Relaxed surfaces of Dy3CoGe3 (C2/m)

Miller indices refer to the conventional cell with roughly a = 10.7 Å, b = 4.2 Å, c = 13.8 Å, beta = 110.7°. A slab's termination, or an adsorbate's site, needn't be the most stable one. Unless it was free, the lattice is the bulk crystal's, which may come from another functional.

A (20-1) slab (4 Co, 12 Dy and 12 Ge atoms), relaxed in r2SCAN:
28
Lattice="4.2192 0 0 -2.1096 12.8829 0 0 0 23.9994" pbc="T T F"
Dy 0 8.097 7.845
Dy 2.11 3.236 7.976
Ge 2.11 6.07 8.025
Dy 0 12.058 7.98
Ge 0 1.196 8.274
Ge 2.11 9.99 8.581
Co 0 5.488 9.031
Co 2.11 7.782 9.778
Ge 0 3.238 10.08
Ge 2.11 12.04 10.327
Dy 2.11 1.153 10.771
Ge 0 7.198 10.787
Dy 0 10.119 10.795
Dy 2.11 5.045 11.031
Dy 2.11 8.023 12.969
Dy 0 2.948 13.205
Ge 0 5.869 13.212
Dy 2.11 11.914 13.229
Ge 2.11 1.027 13.673
Ge 0 9.829 13.92
Co 2.11 5.284 14.222
Co 0 7.579 14.968
Ge 2.11 3.077 15.419
Ge 0 11.871 15.725
Dy 0 1.009 16.02
Ge 2.11 6.997 15.974
Dy 2.11 9.831 16.024
Dy 0 4.971 16.154

A (001) slab (4 Co, 12 Dy and 12 Ge atoms), relaxed in r2SCAN with the first 8 atoms held:
28
Lattice="4.2192 0 0 0 10.5583 0 0 0 26.4012" pbc="T T F"
Ge 2.11 0.654 12.489
Ge 0 5.933 12.489
Dy 2.11 3.768 12.681
Dy 0 9.047 12.681
Dy 0 1.398 14.58
Ge 0 4.296 14.614
Dy 2.11 6.677 14.58
Ge 2.11 9.575 14.614
Dy 0 3.542 7.753
Dy 2.11 8.821 7.753
Ge 2.11 1.249 8.333
Ge 0 6.528 8.333
Co 0 0.274 8.421
Co 2.11 5.553 8.421
Ge 2.11 3.68 9.8
Ge 0 8.959 9.8
Co 0 4.703 10.274
Co 2.11 9.982 10.274
Dy 0 1.573 10.697
Dy 2.11 6.852 10.697
Ge 2.11 0.898 16.64
Ge 0 6.177 16.64
Dy 2.11 3.82 16.651
Dy 0 9.1 16.651
Dy 0 1.446 18.598
Dy 2.11 6.726 18.598
Ge 0 4.623 18.661
Ge 2.11 9.902 18.661

A (11-4) slab (16 Co, 48 Dy and 48 Ge atoms), relaxed in r2SCAN:
112
Lattice="11.3701 0 0 -5.0626 18.9317 0 0 0 25.4651" pbc="T T F"
Ge 0.904 11.05 8.194
Ge 6.589 11.05 8.194
Co -0.588 16.552 8.234
Co 5.097 16.552 8.234
Dy 0.756 13.998 8.368
Dy 6.441 13.998 8.368
Ge 2.445 5.398 8.55
Ge 8.13 5.398 8.55
Dy 2.253 8.367 8.538
Dy 7.938 8.367 8.538
Ge 1 1.463 8.661
Ge 6.685 1.463 8.661
Dy -3.491 17.494 8.694
Dy 2.194 17.494 8.694
Dy 3.859 2.812 8.752
Dy 9.544 2.812 8.752
Ge -2.074 14.753 8.87
Ge 3.611 14.753 8.87
Ge -0.515 18.832 8.877
Ge 5.17 18.832 8.877
Ge -0.578 9.116 9.014
Ge 5.107 9.116 9.014
Dy -1.982 11.745 9.007
Dy 3.703 11.745 9.007
Dy -0.343 6.12 9.145
Dy 5.343 6.12 9.145
Co 1.167 3.518 9.765
Co 6.852 3.518 9.765
Co 2.723 0.668 10.3
Co 8.408 0.668 10.3
Ge -0.518 13.839 10.939
Ge 5.167 13.839 10.939
Dy -0.717 16.772 10.957
Dy 4.968 16.772 10.957
Ge 0.82 8.117 11.157
Ge 6.505 8.117 11.157
Dy 0.743 11.17 11.175
Dy 6.428 11.17 11.175
Ge -0.501 4.224 11.298
Ge 5.184 4.224 11.298
Dy -0.074 1.271 11.43
Dy 5.612 1.271 11.43
Dy 2.418 5.694 11.437
Dy 8.103 5.694 11.437
Ge 2.814 2.71 11.532
Ge 8.499 2.71 11.532
Dy -3.469 14.654 11.624
Dy 2.216 14.654 11.624
Ge -3.544 17.74 11.608
Ge 2.141 17.74 11.608
Dy -1.949 9.061 11.797
Dy 3.736 9.061 11.797
Ge -2.243 11.942 11.901
Ge 3.442 11.942 11.901
Co -0.343 6.304 12.451
Co 5.342 6.304 12.451
Co 1.12 3.488 13.014
Co 6.805 3.488 13.014
Ge -2.044 16.782 13.564
Ge 3.641 16.782 13.564
Dy 2.725 0.731 13.668
Dy 8.41 0.731 13.668
Dy -0.817 14.07 13.841
Dy 4.868 14.07 13.841
Ge 3.647 7.082 13.933
Ge 9.332 7.082 13.933
Ge -0.742 10.984 13.857
Ge 4.943 10.984 13.857
Dy 4.043 4.098 14.029
Dy 9.728 4.098 14.029
Dy 0.85 8.521 14.035
Dy 6.535 8.521 14.035
Ge 1.277 5.568 14.167
Ge 6.963 5.568 14.167
Ge -0.044 1.676 14.308
Ge 5.641 1.676 14.308
Dy 0.656 17.554 14.29
Dy 6.341 17.554 14.29
Dy 2.115 11.952 14.508
Dy 7.8 11.952 14.508
Ge -3.769 14.885 14.526
Ge 1.917 14.885 14.526
Co -1.947 9.124 15.165
Co 3.738 9.124 15.165
Co -0.391 6.275 15.7
Co 5.294 6.275 15.7
Dy 1.119 3.672 16.32
Dy 6.804 3.672 16.32
Ge 1.354 0.676 16.451
Ge 7.039 0.676 16.451
Dy -2.304 16.979 16.458
Dy 3.381 16.979 16.458
Ge 1.914 9.892 16.588
Ge 7.599 9.892 16.588
Ge -2.213 13.971 16.595
Ge 3.472 13.971 16.595
Dy 2.602 6.98 16.713
Dy 8.287 6.98 16.713
Ge -0.224 8.329 16.804
Ge 5.461 8.329 16.804
Dy -0.796 11.23 16.771
Dy 4.889 11.23 16.771
Dy 4.209 1.425 16.927
Dy 9.894 1.425 16.927
Ge 4.016 4.394 16.915
Ge 9.701 4.394 16.915
Dy 0.643 14.726 17.097
Dy 6.328 14.726 17.097
Co 1.986 12.172 17.231
Co 7.671 12.172 17.231
Ge 0.495 17.674 17.271
Ge 6.18 17.674 17.271

A (111) slab (12 Co, 36 Dy and 36 Ge atoms), relaxed in r2SCAN with the first 36 atoms held:
84
Lattice="11.3701 0 0 2.7656 14.0845 0 0 0 26.6961" pbc="T T F"
Dy 5.839 6.328 11.252
Dy 11.524 6.328 11.252
Dy 2.969 4.039 11.467
Dy 8.654 4.039 11.467
Dy 7.047 11.634 11.648
Dy 12.732 11.634 11.648
Dy 4.178 9.345 11.863
Dy 9.863 9.345 11.863
Ge 1.696 1.557 12.294
Ge 7.381 1.557 12.294
Ge 5.86 3.746 12.601
Ge 11.545 3.746 12.601
Ge 3.039 6.681 12.669
Ge 8.724 6.681 12.669
Co 7.099 8.538 12.782
Co 12.784 8.538 12.782
Dy 4.387 1.152 13.291
Dy 10.072 1.152 13.291
Dy 4.064 12.933 13.405
Dy 9.749 12.933 13.405
Co 1.352 5.546 13.914
Co 7.037 5.546 13.914
Ge 5.412 7.403 14.027
Ge 11.097 7.403 14.027
Ge 2.59 10.339 14.095
Ge 8.275 10.339 14.095
Ge 6.755 12.528 14.402
Ge 12.44 12.528 14.402
Dy 4.273 4.74 14.833
Dy 9.958 4.74 14.833
Dy 1.403 2.45 15.048
Dy 7.088 2.45 15.048
Dy 5.482 10.046 15.229
Dy 11.167 10.046 15.229
Dy 2.612 7.756 15.445
Dy 8.297 7.756 15.445
Dy 1.809 8.018 7.984
Dy 7.494 8.018 7.984
Dy 4.399 5.514 8.112
Dy 10.084 5.514 8.112
Ge 3.038 3.045 8.693
Ge 8.723 3.045 8.693
Ge 1.627 5.266 8.908
Ge 7.312 5.266 8.908
Ge 4.66 8.222 8.937
Ge 10.345 8.222 8.937
Co 3.204 10.088 9.428
Co 8.889 10.088 9.428
Dy 5.869 2.778 9.772
Dy 11.554 2.778 9.772
Dy 2.82 0.438 9.897
Dy 8.505 0.438 9.897
Co 2.978 7.042 10.259
Co 8.663 7.042 10.259
Ge 7.001 8.995 10.488
Ge 12.687 8.995 10.488
Ge 4.199 12.01 10.527
Ge 9.884 12.01 10.527
Ge 5.62 0.015 10.686
Ge 11.306 0.015 10.686
Ge 2.83 14.069 16.01
Ge 8.515 14.069 16.01
Ge 4.251 2.075 16.169
Ge 9.936 2.075 16.169
Ge 1.449 5.09 16.208
Ge 7.134 5.09 16.208
Co 5.473 7.043 16.437
Co 11.158 7.043 16.437
Dy 5.631 13.646 16.8
Dy 11.316 13.646 16.8
Dy 2.582 11.307 16.924
Dy 8.267 11.307 16.924
Co 5.247 3.996 17.268
Co 10.932 3.996 17.268
Ge 3.791 5.863 17.759
Ge 9.476 5.863 17.759
Ge 6.823 8.818 17.788
Ge 12.508 8.818 17.788
Ge 5.412 11.039 18.003
Ge 11.097 11.039 18.003
Dy 4.052 8.57 18.584
Dy 9.737 8.57 18.584
Dy 6.642 6.067 18.712
Dy 12.327 6.067 18.712

A (31-4) slab (20 Co, 60 Dy and 60 Ge atoms), relaxed in r2SCAN:
140
Lattice="16.4831 0 0 -7.8122 14.7037 0 0 0 26.3755" pbc="T T F"
Dy -0.413 11.551 7.825
Dy 7.829 11.551 7.825
Ge -5.812 11.673 8.011
Ge 2.43 11.673 8.011
Ge -2.111 7.051 8.052
Ge 6.131 7.051 8.052
Ge -1.67 14.238 8.249
Ge 6.572 14.238 8.249
Dy 4.074 1.728 8.292
Dy 12.316 1.728 8.292
Dy -3.715 9.568 8.404
Dy 4.527 9.568 8.404
Ge 7.072 1.868 8.529
Ge 15.314 1.868 8.529
Dy 0.882 6.574 8.646
Dy 9.123 6.574 8.646
Co 1.627 9.401 8.555
Co 9.869 9.401 8.555
Dy -7.004 14.316 8.728
Dy 1.237 14.316 8.728
Ge 3.023 4.448 8.826
Ge 11.265 4.448 8.826
Co 3.926 6.757 8.95
Co 12.167 6.757 8.95
Ge -0.685 8.989 8.989
Ge 7.557 8.989 8.989
Dy -2.308 4.455 9.225
Dy 5.934 4.455 9.225
Dy -3.763 12.869 9.922
Dy 4.479 12.869 9.922
Ge 2.787 8.307 10.342
Ge 11.029 8.307 10.342
Dy 0.846 2.978 10.414
Dy 9.088 2.978 10.414
Ge -0.778 12.92 10.412
Ge 7.464 12.92 10.412
Co -1.639 10.554 10.503
Co 6.602 10.554 10.503
Ge 2.706 0.66 10.575
Ge 10.947 0.66 10.575
Dy 1.434 11.009 10.758
Dy 9.676 11.009 10.758
Ge 3.991 3.198 10.99
Ge 12.233 3.198 10.99
Dy -2.437 7.705 11.024
Dy 5.804 7.705 11.024
Dy 5.879 0.938 11.124
Dy 14.121 0.938 11.124
Co 0.535 8.113 11.076
Co 8.776 8.113 11.076
Ge -0.28 5.692 11.185
Ge 7.962 5.692 11.185
Ge -3.827 10.332 11.396
Ge 4.415 10.332 11.396
Dy 2.735 5.722 11.607
Dy 10.976 5.722 11.607
Dy -7.022 14.174 12.483
Dy 1.22 14.174 12.483
Ge -0.478 9.64 12.58
Ge 7.764 9.64 12.58
Ge -4.01 14.184 12.734
Ge 4.231 14.184 12.734
Ge -0.444 2.058 13.01
Ge 7.798 2.058 13.01
Dy 5.863 4.286 12.96
Dy 14.105 4.286 12.96
Co -4.829 11.793 12.961
Co 3.413 11.793 12.961
Dy -1.853 12.267 13.029
Dy 6.388 12.267 13.029
Dy 2.566 8.963 13.346
Dy 10.807 8.963 13.346
Dy 2.661 2.24 13.416
Dy 10.903 2.24 13.416
Ge 0.727 4.469 13.366
Ge 8.969 4.469 13.366
Co -2.7 9.437 13.414
Co 5.541 9.437 13.414
Ge -3.519 7.046 13.642
Ge 4.723 7.046 13.642
Ge 1.19 11.591 13.795
Ge 9.432 11.591 13.795
Dy -0.507 7.057 13.893
Dy 7.734 7.057 13.893
Dy 5.79 0.805 14.769
Dy 14.032 0.805 14.769
Ge -3.702 10.898 14.98
Ge 4.539 10.898 14.98
Ge 0.563 0.835 15.19
Ge 8.805 0.835 15.19
Dy 2.645 5.589 15.251
Dy 10.887 5.589 15.251
Co 0.178 13.117 15.299
Co 8.419 13.117 15.299
Ge 4.534 3.329 15.386
Ge 12.775 3.329 15.386
Dy -5.092 13.525 15.351
Dy 3.15 13.525 15.351
Dy -0.722 10.221 15.618
Dy 7.52 10.221 15.618
Ge -2.423 5.866 15.801
Ge 5.819 5.866 15.801
Co 2.352 10.677 15.872
Co 10.593 10.677 15.872
Dy -0.563 3.549 15.962
Dy 7.678 3.549 15.962
Ge 1.49 8.31 15.963
Ge 9.732 8.31 15.963
Ge -2.075 12.923 16.033
Ge 6.167 12.923 16.033
Dy -3.766 8.362 16.453
Dy 4.475 8.362 16.453
Dy 2.591 2.071 17.151
Dy 10.833 2.071 17.151
Ge 1.397 12.241 17.386
Ge 9.639 12.241 17.386
Co -3.213 14.473 17.426
Co 5.028 14.473 17.426
Ge 5.502 2.079 17.55
Ge 13.743 2.079 17.55
Dy -0.525 6.914 17.648
Dy 7.717 6.914 17.648
Dy -0.169 14.656 17.729
Dy 8.072 14.656 17.729
Ge 1.452 4.658 17.846
Ge 9.694 4.658 17.846
Co -0.915 11.829 17.821
Co 7.327 11.829 17.821
Dy -3.814 11.662 17.972
Dy 4.427 11.662 17.972
Dy 4.451 4.798 18.083
Dy 12.692 4.798 18.083
Ge 2.383 6.992 18.127
Ge 10.624 6.992 18.127
Ge -5.418 14.179 18.324
Ge 2.824 14.179 18.324
Ge -1.717 9.557 18.365
Ge 6.524 9.557 18.365
Dy 1.125 9.679 18.55
Dy 9.367 9.679 18.55

A (113) slab (16 Co, 48 Dy and 48 Ge atoms), relaxed in r2SCAN with the first 56 atoms held:
112
Lattice="11.3701 0 0 -5.4732 18.6886 0 0 0 24.968" pbc="T T F"
Ge 0.485 12.111 10.369
Ge 6.17 12.111 10.369
Ge -4.083 17.782 10.389
Ge 1.602 17.782 10.389
Dy -4.061 14.88 10.645
Dy 1.624 14.88 10.645
Dy 2.864 1.754 10.745
Dy 8.549 1.754 10.745
Ge 3.261 4.681 10.758
Ge 8.946 4.681 10.758
Dy -1.15 7.291 10.945
Dy 4.535 7.291 10.945
Co -1.202 10.585 11.083
Co 4.483 10.585 11.083
Co -1.14 13.783 11.185
Co 4.545 13.783 11.185
Dy -1.191 17.077 11.324
Dy 4.494 17.077 11.324
Ge -0.13 0.998 11.511
Ge 5.555 0.998 11.511
Dy 0.267 3.925 11.524
Dy 5.953 3.925 11.524
Dy 1.719 9.489 11.624
Dy 7.404 9.489 11.624
Ge 1.741 6.586 11.88
Ge 7.426 6.586 11.88
Ge -2.827 12.257 11.9
Ge 2.858 12.257 11.9
Ge -1.081 9.271 13.068
Ge 4.604 9.271 13.068
Ge 0.037 14.943 13.088
Ge 5.722 14.943 13.088
Dy 0.058 12.04 13.344
Dy 5.743 12.04 13.344
Dy -4.175 17.603 13.444
Dy 1.51 17.603 13.444
Ge 1.696 1.842 13.457
Ge 7.381 1.842 13.457
Dy 2.969 4.451 13.644
Dy 8.654 4.451 13.644
Co 2.918 7.746 13.783
Co 8.603 7.746 13.783
Co -2.706 10.943 13.885
Co 2.979 10.943 13.885
Dy -2.757 14.237 14.023
Dy 2.928 14.237 14.023
Dy 4.387 1.086 14.223
Dy 10.072 1.086 14.223
Ge -1.484 16.847 14.21
Ge 4.201 16.847 14.21
Dy 0.154 6.649 14.323
Dy 5.839 6.649 14.323
Ge 0.175 3.746 14.579
Ge 5.86 3.746 14.579
Ge 1.293 9.418 14.599
Ge 6.978 9.418 14.599
Ge -3.693 14.937 7.647
Ge 1.992 14.937 7.647
Ge 2.996 1.874 7.784
Ge 8.681 1.874 7.784
Ge -1.035 7.469 8.017
Ge 4.65 7.469 8.017
Dy -2.561 17.601 7.961
Dy 3.124 17.601 7.961
Dy -1.307 4.523 8.113
Dy 4.378 4.523 8.113
Dy 0.27 10.085 8.338
Dy 5.955 10.085 8.338
Dy 0.119 1.141 8.565
Dy 5.804 1.141 8.565
Ge 1.502 3.8 8.611
Ge 7.187 3.8 8.611
Co 0.353 13.616 8.617
Co 6.038 13.616 8.617
Co 0.415 16.534 8.619
Co 6.101 16.534 8.619
Dy 1.765 6.779 8.89
Dy 7.45 6.779 8.89
Dy -2.435 12.389 8.939
Dy 3.25 12.389 8.939
Ge -2.444 9.433 9.117
Ge 3.241 9.433 9.117
Ge -1.388 15.114 9.148
Ge 4.297 15.114 9.148
Ge 3.166 6.414 15.82
Ge 8.851 6.414 15.82
Ge -1.464 12.095 15.851
Ge 4.221 12.095 15.851
Dy -1.472 9.14 16.029
Dy 4.213 9.14 16.029
Dy 0.012 14.75 16.078
Dy 5.697 14.75 16.078
Co 1.362 4.994 16.349
Co 7.047 4.994 16.349
Dy 1.447 1.699 16.403
Dy 7.132 1.699 16.403
Co 1.424 7.912 16.351
Co 7.109 7.912 16.351
Ge 0.275 17.729 16.357
Ge 5.961 17.729 16.357
Dy 1.507 11.444 16.63
Dy 7.192 11.444 16.63
Dy -2.6 17.005 16.855
Dy 3.085 17.005 16.855
Dy 4.338 3.927 17.007
Dy 10.023 3.927 17.007
Ge -2.872 14.059 16.951
Ge 2.813 14.059 16.951
Ge 4.255 0.966 17.184
Ge 9.94 0.966 17.184
Ge -0.214 6.591 17.321
Ge 5.471 6.591 17.321

A (312) slab (20 Co, 60 Dy and 60 Ge atoms), relaxed in r2SCAN:
140
Lattice="16.4831 0 0 -4.8554 15.7745 0 0 0 25.0307" pbc="T T F"
Dy 2.475 13.834 7.719
Dy 10.716 13.834 7.719
Dy 2.313 3.054 7.894
Dy 10.554 3.054 7.894
Ge -2.84 13.73 7.913
Ge 5.402 13.73 7.913
Ge 1.096 0.323 8
Ge 9.338 0.323 8
Dy 5.476 7.752 7.977
Dy 13.717 7.752 7.977
Ge -0.996 10.109 8.02
Ge 7.246 10.109 8.02
Ge 5.31 2.675 8.11
Ge 13.552 2.675 8.11
Ge 2.6 8.73 8.06
Ge 10.842 8.73 8.06
Co 1.326 10.786 8.232
Co 9.568 10.786 8.232
Ge 4.439 5.069 8.404
Ge 12.68 5.069 8.404
Co 0.308 8.216 8.426
Co 8.55 8.216 8.426
Dy 4.017 0.094 8.45
Dy 12.259 0.094 8.45
Dy 4.353 11.04 8.498
Dy 12.595 11.04 8.498
Dy -0.915 4.797 8.554
Dy 7.327 4.797 8.554
Dy -0.821 12.443 9.748
Dy 7.421 12.443 9.748
Dy 7.302 1.446 9.92
Dy 15.544 1.446 9.92
Dy 2.256 6.265 9.901
Dy 10.498 6.265 9.901
Ge 2.226 12.168 10.137
Ge 10.468 12.168 10.137
Ge 1.132 14.623 10.143
Ge 9.374 14.623 10.143
Ge -0.731 7.147 10.238
Ge 7.51 7.147 10.238
Co -1.878 9.371 10.215
Co 6.363 9.371 10.215
Ge 2.173 1.134 10.366
Ge 10.415 1.134 10.366
Co 5.27 6.363 10.419
Co 13.512 6.363 10.419
Ge 4.105 8.575 10.394
Ge 12.346 8.575 10.394
Ge 1.126 3.657 10.534
Ge 9.368 3.657 10.534
Dy 1.147 9.506 10.719
Dy 9.389 9.506 10.719
Dy -3.972 14.301 10.651
Dy 4.27 14.301 10.651
Dy 4.163 3.262 10.774
Dy 12.404 3.262 10.774
Dy 4.21 10.908 12.114
Dy 12.452 10.908 12.114
Dy -0.987 4.722 12.208
Dy 7.255 4.722 12.208
Dy -0.752 15.674 12.212
Dy 7.49 15.674 12.212
Ge -1.052 10.599 12.27
Ge 7.19 10.599 12.27
Co 3.149 7.817 12.421
Co 11.391 7.817 12.421
Ge -2.051 13.031 12.408
Ge 6.191 13.031 12.408
Ge 4.226 5.626 12.451
Ge 12.467 5.626 12.451
Co 1.998 4.835 12.61
Co 10.24 4.835 12.61
Ge 0.922 7.026 12.579
Ge 9.164 7.026 12.579
Ge 2.343 15.395 12.623
Ge 10.585 15.395 12.623
Ge 6.199 2.052 12.76
Ge 14.441 2.052 12.76
Dy -2.107 7.929 12.823
Dy 6.135 7.929 12.823
Dy 1.044 12.752 12.819
Dy 9.286 12.752 12.819
Dy 0.938 1.743 12.917
Dy 9.179 1.743 12.917
Dy 4.001 3.145 14.312
Dy 12.242 3.145 14.312
Dy 0.985 9.39 14.256
Dy 9.227 9.39 14.256
Dy -3.977 14.125 14.38
Dy 4.264 14.125 14.38
Ge 4.021 8.995 14.497
Ge 12.263 8.995 14.497
Ge 1.043 4.076 14.636
Ge 9.284 4.076 14.636
Co -0.123 6.289 14.611
Co 8.119 6.289 14.611
Ge 2.974 11.517 14.665
Ge 11.216 11.517 14.665
Co 7.026 3.28 14.816
Co 15.267 3.28 14.816
Ge 5.879 5.505 14.792
Ge 14.121 5.505 14.792
Ge 2.922 0.484 14.894
Ge 11.163 0.484 14.894
Ge -0.84 13.803 14.888
Ge 7.402 13.803 14.888
Dy 2.891 6.387 15.13
Dy 11.133 6.387 15.13
Dy -2.155 11.206 15.111
Dy 6.087 11.206 15.111
Dy 5.969 0.208 15.283
Dy 14.21 0.208 15.283
Dy 0.794 1.611 16.533
Dy 9.036 1.611 16.533
Dy -2.179 7.855 16.476
Dy 6.063 7.855 16.476
Co 4.84 4.436 16.605
Co 13.081 4.436 16.605
Ge 0.709 7.583 16.627
Ge 8.95 7.583 16.627
Dy 1.131 12.557 16.58
Dy 9.372 12.557 16.58
Co 3.821 1.865 16.799
Co 12.063 1.865 16.799
Ge -0.163 9.976 16.921
Ge 8.079 9.976 16.921
Ge 6.144 2.542 17.011
Ge 14.385 2.542 17.011
Ge 2.548 3.921 16.971
Ge 10.789 3.921 16.971
Ge 4.051 12.328 17.031
Ge 12.293 12.328 17.031
Dy -0.328 4.899 17.054
Dy 7.914 4.899 17.054
Dy 2.835 9.598 17.137
Dy 11.076 9.598 17.137
Ge 3.132 14.696 17.117
Ge 11.374 14.696 17.117
Dy -2.182 14.592 17.311
Dy 6.059 14.592 17.311

A (310) slab (16 Co, 48 Dy and 48 Ge atoms), relaxed in r2SCAN:
112
Lattice="14.3535 0 0 -5.9115 15.3866 0 0 0 24.9657" pbc="T T F"
Ge 2.608 5.075 7.815
Ge -0.348 12.768 7.815
Dy 3.414 2.341 7.933
Dy -0.074 6.283 7.903
Dy 0.458 10.034 7.933
Dy -3.03 13.976 7.903
Ge 0.713 3.392 8.268
Co 7.421 4.948 8.328
Ge -2.242 11.085 8.268
Co 4.465 12.641 8.328
Ge 6.046 6.859 8.363
Ge 3.09 14.552 8.363
Dy 8.862 2.121 8.557
Dy 5.906 9.814 8.557
Ge 6.079 2.982 8.767
Ge 3.123 10.675 8.767
Ge 11.492 6.493 8.872
Dy 3.232 7.636 8.891
Ge 8.536 14.186 8.872
Dy 0.276 15.329 8.891
Co 4.699 4.94 9.137
Co 1.744 12.634 9.137
Dy 8.68 7.636 9.244
Dy 5.724 15.33 9.244
Dy 12.384 3.684 9.336
Dy 9.428 11.377 9.336
Ge 9.613 4.776 9.47
Ge 6.657 12.469 9.47
Ge 3.654 0.216 10.238
Ge 0.699 7.909 10.238
Dy 0.851 1.31 10.352
Dy -2.105 9.003 10.352
Co 8.676 0.041 10.594
Dy 1.554 4.993 10.62
Co 5.721 7.734 10.594
Dy -1.402 12.686 10.62
Ge -1.17 6.026 10.867
Ge -4.126 13.72 10.867
Ge 7.19 1.842 11.02
Dy 7.04 4.966 10.998
Ge 4.235 9.535 11.02
Dy 4.084 12.659 10.998
Ge 4.212 5.884 11.325
Ge 1.256 13.577 11.325
Dy 4.381 2.753 11.422
Dy 1.425 10.446 11.422
Ge 12.531 1.679 11.483
Ge 9.575 9.372 11.483
Co 5.71 0.003 11.784
Dy 9.832 2.743 11.848
Co 2.754 7.696 11.784
Dy 6.876 10.437 11.848
Dy 10.513 6.379 11.944
Dy 7.557 14.072 11.944
Ge 7.71 7.559 12.135
Ge 4.755 15.252 12.135
Ge 1.827 2.89 12.83
Ge -1.129 10.584 12.83
Dy -0.975 4.071 13.022
Dy -3.931 11.764 13.022
Dy 2.661 0.013 13.118
Dy -0.295 7.706 13.118
Co 6.783 2.753 13.181
Co 3.828 10.447 13.181
Dy 8.112 0.004 13.543
Ge -0.037 1.077 13.483
Dy 5.157 7.697 13.543
Ge -2.993 8.771 13.483
Ge 5.326 4.565 13.641
Ge 2.37 12.259 13.641
Ge 5.303 0.915 13.946
Ge 2.347 8.608 13.946
Dy 2.497 5.484 13.968
Dy -0.458 13.177 13.968
Ge 10.708 4.423 14.099
Ge 7.752 12.116 14.099
Dy 7.984 5.456 14.346
Dy 5.028 13.15 14.346
Co 3.817 2.715 14.371
Co 0.861 10.408 14.371
Dy 11.642 1.447 14.614
Dy 8.686 9.14 14.614
Ge 8.839 2.54 14.728
Ge 5.883 10.234 14.728
Ge -0.075 5.673 15.496
Ge -3.031 13.367 15.496
Dy 11.507 6.765 15.63
Dy 8.551 14.459 15.63
Dy 0.858 2.813 15.722
Dy -2.098 10.506 15.722
Co 4.838 5.509 15.828
Co 1.882 13.202 15.828
Dy 6.306 2.814 16.075
Ge 12.399 3.956 16.094
Dy 3.35 10.507 16.075
Ge 9.443 11.65 16.094
Ge 3.458 7.468 16.199
Ge 0.503 15.161 16.199
Dy 3.631 0.635 16.409
Dy 0.676 8.329 16.409
Ge 3.492 3.59 16.603
Co 2.117 5.502 16.638
Ge 0.536 11.284 16.603
Co -0.839 13.195 16.638
Ge 8.824 7.058 16.697
Ge 5.868 14.751 16.697
Dy 9.08 0.415 17.033
Dy 6.124 8.108 17.033
Dy 9.612 4.166 17.063
Dy 6.656 11.86 17.063
Ge 6.93 5.375 17.15
Ge 3.974 13.068 17.15

A (11-2) slab (12 Co, 36 Dy and 36 Ge atoms), relaxed in r2SCAN with the first 36 atoms held:
84
Lattice="11.3701 0 0 -1.9313 14.223 0 0 0 26.4346" pbc="T T F"
Co 3.906 7.391 11.172
Co 9.591 7.391 11.172
Ge 3.578 12.333 11.217
Ge 9.264 12.333 11.217
Ge 2.729 5.219 11.671
Ge 8.414 5.219 11.671
Co 2.402 10.162 11.716
Co 8.087 10.162 11.716
Dy 0.785 12.998 12.181
Dy 6.47 12.998 12.181
Dy 5.418 0.953 12.351
Dy 11.103 0.953 12.351
Dy 1.142 7.557 12.383
Dy 6.827 7.557 12.383
Ge 4.027 8.859 13.045
Ge 9.712 8.859 13.045
Ge 4.249 3.554 13.124
Ge 9.934 3.554 13.124
Ge 2.424 1.441 13.31
Ge 8.109 1.441 13.31
Ge 0.715 10.358 13.389
Ge 6.4 10.358 13.389
Dy 1.256 4.042 14.083
Dy 6.941 4.042 14.083
Dy 3.6 11.66 14.052
Dy 9.285 11.66 14.052
Dy 3.957 6.219 14.254
Dy 9.642 6.219 14.254
Co 2.34 9.056 14.718
Co 8.025 9.056 14.718
Ge 2.013 13.998 14.763
Ge 7.698 13.998 14.763
Ge 1.163 6.884 15.218
Ge 6.848 6.884 15.218
Co 0.836 11.827 15.263
Co 6.521 11.827 15.263
Ge -0.633 10.963 7.815
Ge 5.052 10.963 7.815
Co 4.238 8.777 8.387
Co 9.923 8.777 8.387
Dy 2.303 11.225 8.553
Dy 7.988 11.225 8.553
Dy 2.824 6.173 8.945
Dy 8.509 6.173 8.945
Dy -0.666 13.585 8.856
Dy 5.019 13.585 8.856
Ge -0.065 1.926 9.523
Ge 5.621 1.926 9.523
Ge -0.025 7.116 9.467
Ge 5.66 7.116 9.467
Ge 2.187 14.02 9.651
Ge 7.872 14.02 9.651
Ge 2.278 8.71 9.863
Ge 7.963 8.71 9.863
Dy 2.743 2.33 10.554
Dy 8.428 2.33 10.554
Dy -0.463 10.026 10.587
Dy 5.222 10.026 10.587
Dy -0.144 4.529 10.772
Dy 5.541 4.529 10.772
Dy 1.132 0.465 15.663
Dy 6.817 0.465 15.663
Dy -0.48 9.191 15.848
Dy 5.205 9.191 15.848
Dy 3.93 2.665 15.881
Dy 9.615 2.665 15.881
Ge 2.464 10.507 16.572
Ge 8.149 10.507 16.572
Ge 2.555 5.197 16.783
Ge 8.24 5.197 16.783
Ge 1.053 3.068 16.912
Ge 6.738 3.068 16.912
Ge -0.918 12.102 16.967
Ge 4.767 12.102 16.967
Dy 1.918 13.045 17.49
Dy 7.603 13.045 17.49
Dy -0.277 5.632 17.578
Dy 5.408 5.632 17.578
Dy 2.439 7.993 17.882
Dy 8.124 7.993 17.882
Co 0.504 10.441 18.048
Co 6.189 10.441 18.048
Ge -0.31 8.254 18.619
Ge 5.375 8.254 18.619
